Relaxed point defects in Ni5Si2 (Cccm)

Each is one defect in a periodic cell, named by the atoms that it adds and removes. Nearby atoms may have rearranged, and its site needn't be the most stable one. Unless it was free, the lattice is the bulk crystal's, which may come from another functional.

One interstitial O atom (Ni60OSi24), relaxed in r2SCAN with the lattice free:
85
Lattice="0 0 9.7852 0.0223 -11.0049 0 8.4903 5.4853 -4.8926" pbc="T T T"
Ni 8.472 -5.492 -3.672
Ni 8.481 2.974 -3.69
Ni 7.626 -0.96 -2.586
Si 4.348 -4.199 -2.487
Si 7.183 1.316 -2.467
Ni 4.771 -6.535 -2.403
Si 6.987 4.161 -2.443
Ni 6.566 -4.568 -2.324
Ni 8.271 -2.927 -1.301
Ni 2.788 -8.009 -1.212
Ni 2.851 -5.506 -1.229
Ni 2.914 -3.003 -1.212
Ni 5.639 -2.529 -1.215
Ni 5.721 -0.035 -1.238
Ni 5.689 2.504 -1.22
Si 4.356 -6.818 -0.009
Ni 0.903 -6.484 -0.009
Ni 6.612 -6.548 -0.009
Ni 4.799 -4.529 -0.009
Si 7.033 -4.288 -0.009
Si 1.346 -4.195 -0.009
Si 1.496 -1.286 -0.009
Si 7.21 -1.279 -0.009
Ni 3.75 -1.004 -0.009
Ni 1.929 0.996 -0.009
Ni 7.578 1.035 -0.009
Si 4.183 1.278 -0.009
Ni 0.063 -8.484 1.197
Ni 2.788 -8.009 1.195
Ni 2.851 -5.506 1.212
Ni 2.914 -3.003 1.195
Ni 5.639 -2.529 1.197
Ni 5.721 -0.035 1.221
Ni 5.689 2.504 1.202
Ni 8.271 -2.927 1.284
Ni 6.566 -4.568 2.306
Ni 1.917 -1.028 2.261
Ni 3.763 1.02 2.261
Ni 4.771 -6.535 2.385
Ni 0.931 -4.478 2.385
Si 7.183 1.316 2.45
Si 6.987 4.161 2.426
Si 1.534 -9.693 2.462
Si 1.354 -6.813 2.469
Si 4.348 -4.199 2.469
Si 4.168 -1.32 2.462
Ni 7.626 -0.96 2.569
Ni 3.043 -8.042 3.627
Ni 2.659 -2.971 3.627
Ni 5.921 -2.601 3.592
Ni 2.851 -5.506 3.656
Ni 8.472 -5.492 3.655
Ni 0.06 -2.528 3.662
Ni 0.064 -0.049 3.662
Ni 5.616 0.041 3.662
Ni 5.619 2.52 3.662
Ni 8.481 2.974 3.673
Ni 1.521 -9.452 4.884
Ni 1.012 -6.689 4.884
Si 4.4 -6.694 4.884
Ni 6.614 -6.563 4.884
Si 1.302 -4.319 4.884
Ni 4.69 -4.324 4.884
Si 6.983 -4.249 4.884
Ni 4.181 -1.561 4.884
Si 1.644 -1.219 4.884
Si 7.159 -1.239 4.884
O 2.84 -0.004 4.884
Ni 7.581 1.021 4.884
Si 4.036 1.211 4.884
Ni 3.043 -8.042 6.141
Ni 2.851 -5.506 6.112
Ni 2.659 -2.971 6.141
Ni 0.06 -2.528 6.106
Ni 0.064 -0.049 6.106
Ni 5.616 0.041 6.106
Ni 5.619 2.52 6.106
Ni 5.921 -2.601 6.176
Si 1.534 -9.693 7.305
Si 1.354 -6.813 7.299
Si 4.168 -1.32 7.305
Ni 0.931 -4.478 7.383
Ni 1.917 -1.028 7.507
Ni 3.763 1.02 7.507
Ni 0.063 -8.484 8.57
